Relaxed crystal structures

TaMo2Te4 (P-1), relaxed in r2SCAN:
{"group": "P-1", "cell": {"a": 7.099, "b": 7.176, "c": 7.381, "alpha": 93.15, "beta": 92.18, "gamma": 92.93}, "sites": [["Ta", "2i", 0.415, 0.5387, 0.2097], ["Mo", "2i", 0.2532, 0.4104, 0.5405], ["Mo", "2i", 0.5405, 0.2498, 0.4189], ["Te", "2i", 0.2033, 0.209, 0.213], ["Te", "2i", 0.2533, 0.6183, 0.8711], ["Te", "2i", 0.8807, 0.2713, 0.6197], ["Te", "2i", 0.6068, 0.887, 0.2639]]}

Mo6CTe8 (R-3), relaxed in r2SCAN:
{"group": "R-3", "cell": {"a": 10.58, "c": 11.789}, "sites": [["Mo", "18f", 0.0132, 0.1632, 0.3978], ["Te", "6c", 0, 0, 0.2126], ["Te", "18f", 0.0124, 0.3808, 0.2558], ["C", "3b", 0, 0, 0.5]]}

TaMo5Te8 (P31), relaxed in r2SCAN:
{"group": "P3_1", "cell": {"a": 10.397, "c": 11.93}, "sites": [["Ta", "3a", 0.6926, 0.8391, 0.395], ["Mo", "3a", 0.5107, 0.5207, 0.406], ["Mo", "3a", 0.8052, 0.6496, 0.4005], ["Mo", "3a", 0.6527, 0.5123, 0.5915], ["Mo", "3a", 0.8244, 0.8072, 0.6007], ["Mo", "3a", 0.5227, 0.6755, 0.5964], ["Te", "3a", 0.66, 0.6629, 0.2116], ["Te", "3a", 0.6631, 0.6641, 0.7853], ["Te", "3a", 0.676, 0.0395, 0.247], ["Te", "3a", 0.2955, 0.3098, 0.2535], ["Te", "3a", 0.0291, 0.6595, 0.2535], ["Te", "3a", 0.6594, 0.2964, 0.7427], ["Te", "3a", 0.0367, 0.0327, 0.7473], ["Te", "3a", 0.3062, 0.6803, 0.7438]]}

K2TaMo5Te6 (Pm), relaxed in r2SCAN:
{"group": "Pm", "cell": {"a": 9.807, "b": 4.647, "c": 9.852, "beta": 120.07}, "sites": [["Ta", "1a", 0.183, 0, 0.031], ["Mo", "1a", 0.9799, 0, 0.136], ["Mo", "1a", 0.8742, 0, 0.8302], ["Te", "1a", 0.6504, 0, 0.932], ["Te", "1a", 0.0712, 0, 0.6973], ["Te", "1a", 0.3046, 0, 0.365], ["K", "1a", 0.6796, 0, 0.336], ["Mo", "1b", 0.8441, 0.5, 0.9674], ["Mo", "1b", 0.0412, 0.5, 0.861], ["Mo", "1b", 0.1475, 0.5, 0.1681], ["Te", "1b", 0.3747, 0.5, 0.067], ["Te", "1b", 0.9403, 0.5, 0.2895], ["Te", "1b", 0.7132, 0.5, 0.6397], ["K", "1b", 0.3409, 0.5, 0.6657]]}

TaMo5HTe8 (P31), relaxed in r2SCAN:
{"group": "P3_1", "cell": {"a": 10.411, "c": 11.969}, "sites": [["Ta", "3a", 0.6882, 0.8335, 0.395], ["Mo", "3a", 0.5092, 0.5179, 0.4027], ["Mo", "3a", 0.8112, 0.6516, 0.4015], ["Mo", "3a", 0.6553, 0.5085, 0.5931], ["Mo", "3a", 0.8273, 0.8083, 0.598], ["Mo", "3a", 0.5234, 0.6768, 0.5986], ["Te", "3a", 0.6611, 0.6605, 0.2118], ["Te", "3a", 0.6668, 0.6627, 0.7833], ["Te", "3a", 0.6714, 0.0395, 0.248], ["Te", "3a", 0.2959, 0.3101, 0.2514], ["Te", "3a", 0.0273, 0.6572, 0.2518], ["Te", "3a", 0.6604, 0.296, 0.745], ["Te", "3a", 0.0368, 0.033, 0.7449], ["Te", "3a", 0.3082, 0.68, 0.7457], ["H", "3a", 0.6676, 0.6699, 0.4965]]}

TaMo5HTe6I2 (P31), relaxed in r2SCAN:
{"group": "P3_1", "cell": {"a": 10.759, "c": 11.579}, "sites": [["Ta", "3a", 0.6837, 0.8314, 0.397], ["Mo", "3a", 0.5156, 0.52, 0.4033], ["Mo", "3a", 0.8047, 0.6476, 0.4008], ["Mo", "3a", 0.6554, 0.5103, 0.5961], ["Mo", "3a", 0.8205, 0.8046, 0.5935], ["Mo", "3a", 0.5256, 0.6727, 0.594], ["I", "3a", 0.6626, 0.6631, 0.1979], ["I", "3a", 0.6694, 0.6655, 0.794], ["Te", "3a", 0.6822, 0.0531, 0.2568], ["Te", "3a", 0.2855, 0.3087, 0.2591], ["Te", "3a", 0.0229, 0.6448, 0.26], ["Te", "3a", 0.6528, 0.2896, 0.7423], ["Te", "3a", 0.0525, 0.0338, 0.7272], ["Te", "3a", 0.3098, 0.6942, 0.7282], ["H", "3a", 0.6684, 0.6701, 0.4952]]}

TiMo5HTe8 (P31), relaxed in r2SCAN:
{"group": "P3_1", "cell": {"a": 10.408, "c": 11.865}, "sites": [["Ti", "3a", 0.6883, 0.8479, 0.392], ["Mo", "3a", 0.5057, 0.5201, 0.4066], ["Mo", "3a", 0.8042, 0.6486, 0.4019], ["Mo", "3a", 0.6489, 0.5057, 0.5962], ["Mo", "3a", 0.822, 0.807, 0.6053], ["Mo", "3a", 0.5182, 0.6739, 0.6028], ["Te", "3a", 0.6603, 0.6687, 0.2152], ["Te", "3a", 0.6613, 0.6578, 0.7899], ["Te", "3a", 0.6774, 0.0446, 0.2497], ["Te", "3a", 0.294, 0.3106, 0.2556], ["Te", "3a", 0.0298, 0.6617, 0.257], ["Te", "3a", 0.6602, 0.2925, 0.7433], ["Te", "3a", 0.0397, 0.0257, 0.7493], ["Te", "3a", 0.3027, 0.6777, 0.7474], ["H", "3a", 0.6667, 0.6774, 0.4959]]}

TaMo5HTe6Se2 (P31), relaxed in r2SCAN:
{"group": "P3_1", "cell": {"a": 10.166, "c": 12.186}, "sites": [["Ta", "3a", 0.6919, 0.8382, 0.394], ["Mo", "3a", 0.5054, 0.5164, 0.4039], ["Mo", "3a", 0.8119, 0.6498, 0.4033], ["Mo", "3a", 0.6528, 0.5041, 0.5923], ["Mo", "3a", 0.8307, 0.8094, 0.5981], ["Mo", "3a", 0.5228, 0.6789, 0.5999], ["Se", "3a", 0.66, 0.6627, 0.2356], ["Se", "3a", 0.669, 0.6608, 0.7607], ["Te", "3a", 0.6617, 0.0354, 0.246], ["Te", "3a", 0.3005, 0.3071, 0.249], ["Te", "3a", 0.0318, 0.6667, 0.2499], ["Te", "3a", 0.67, 0.3, 0.7478], ["Te", "3a", 0.0315, 0.0368, 0.7483], ["Te", "3a", 0.3048, 0.6707, 0.7503], ["H", "3a", 0.6675, 0.6705, 0.4968]]}

Mo6HTe8 (R-3), relaxed in r2SCAN:
{"group": "R-3", "cell": {"a": 10.371, "c": 11.901}, "sites": [["Mo", "18f", 0.0125, 0.1577, 0.4026], ["Te", "6c", 0, 0, 0.214], ["Te", "18f", 0.0084, 0.3711, 0.2523], ["H", "3b", 0, 0, 0.5]]}

TaMo5HTe8 (P-1), relaxed in r2SCAN:
{"group": "P-1", "cell": {"a": 7.222, "b": 7.208, "c": 14.441, "alpha": 92.97, "beta": 91.57, "gamma": 92.82}, "sites": [["Ta", "2i", 0.4233, 0.5391, 0.1144], ["Mo", "2i", 0.585, 0.4526, 0.3763], ["Mo", "2i", 0.2504, 0.4131, 0.2766], ["Mo", "2i", 0.7622, 0.5856, 0.2302], ["Mo", "2i", 0.557, 0.2464, 0.2098], ["Mo", "2i", 0.4613, 0.757, 0.295], ["Te", "2i", 0.219, 0.206, 0.1109], ["Te", "2i", 0.7833, 0.7888, 0.3964], ["Te", "2i", 0.2647, 0.6166, 0.4422], ["Te", "2i", 0.7525, 0.3859, 0.0595], ["Te", "2i", 0.8847, 0.2653, 0.3096], ["Te", "2i", 0.1244, 0.7333, 0.1972], ["Te", "2i", 0.6166, 0.8839, 0.1331], ["Te", "2i", 0.3824, 0.1206, 0.3699], ["H", "2i", 0.5009, 0.5018, 0.2476]]}

TaMo5HTe8 (P-1), relaxed in r2SCAN:
{"group": "P-1", "cell": {"a": 14.434, "b": 7.164, "c": 7.231, "alpha": 91.81, "beta": 91.7, "gamma": 93.29}, "sites": [["Ta", "2i", 0.9581, 0.5405, 0.2278], ["Mo", "2i", 0.871, 0.4107, 0.5416], ["Mo", "2i", 0.0221, 0.2396, 0.4172], ["Te", "2i", 0.8553, 0.2048, 0.2148], ["Te", "2i", 0.8756, 0.6082, 0.8763], ["Te", "2i", 0.1883, 0.2623, 0.6161], ["Te", "2i", 0.0575, 0.8869, 0.2577], ["H", "1g", 0, 0.5, 0.5], ["Mo", "2i", 0.4577, 0.5489, 0.2472], ["Mo", "2i", 0.3723, 0.4108, 0.5519], ["Mo", "2i", 0.5234, 0.247, 0.4166], ["Te", "2i", 0.3566, 0.2118, 0.2234], ["Te", "2i", 0.3818, 0.6079, 0.8832], ["Te", "2i", 0.6894, 0.264, 0.6123], ["Te", "2i", 0.5589, 0.8849, 0.2584], ["H", "1h", 0.5, 0.5, 0.5]]}

Ta2Mo16H3Te24 (P-1), relaxed in r2SCAN:
{"group": "P-1", "cell": {"a": 21.618, "b": 7.167, "c": 7.22, "alpha": 91.76, "beta": 92.09, "gamma": 93.05}, "sites": [["Ta", "2i", 0.972, 0.5413, 0.2276], ["Mo", "2i", 0.9138, 0.4116, 0.5402], ["Mo", "2i", 0.0148, 0.2393, 0.4177], ["Te", "2i", 0.9034, 0.206, 0.213], ["Te", "2i", 0.917, 0.609, 0.8748], ["Te", "2i", 0.1259, 0.2612, 0.6185], ["Te", "2i", 0.0383, 0.8866, 0.2581], ["H", "1g", 0, 0.5, 0.5], ["Mo", "2i", 0.3053, 0.547, 0.2496], ["Mo", "2i", 0.362, 0.4485, 0.7569], ["Mo", "2i", 0.2486, 0.41, 0.5537], ["Mo", "2i", 0.4186, 0.5851, 0.4527], ["Mo", "2i", 0.3493, 0.2443, 0.4198], ["Mo", "2i", 0.3181, 0.7516, 0.5868], ["Te", "2i", 0.2377, 0.211, 0.225], ["Te", "2i", 0.4295, 0.7841, 0.7828], ["Te", "2i", 0.2546, 0.6069, 0.8851], ["Te", "2i", 0.4125, 0.3885, 0.1212], ["Te", "2i", 0.46, 0.26, 0.6173], ["Te", "2i", 0.2071, 0.7354, 0.3889], ["Te", "2i", 0.3722, 0.8824, 0.2623], ["Te", "2i", 0.2947, 0.1131, 0.7445], ["H", "2i", 0.3336, 0.498, 0.5033]]}
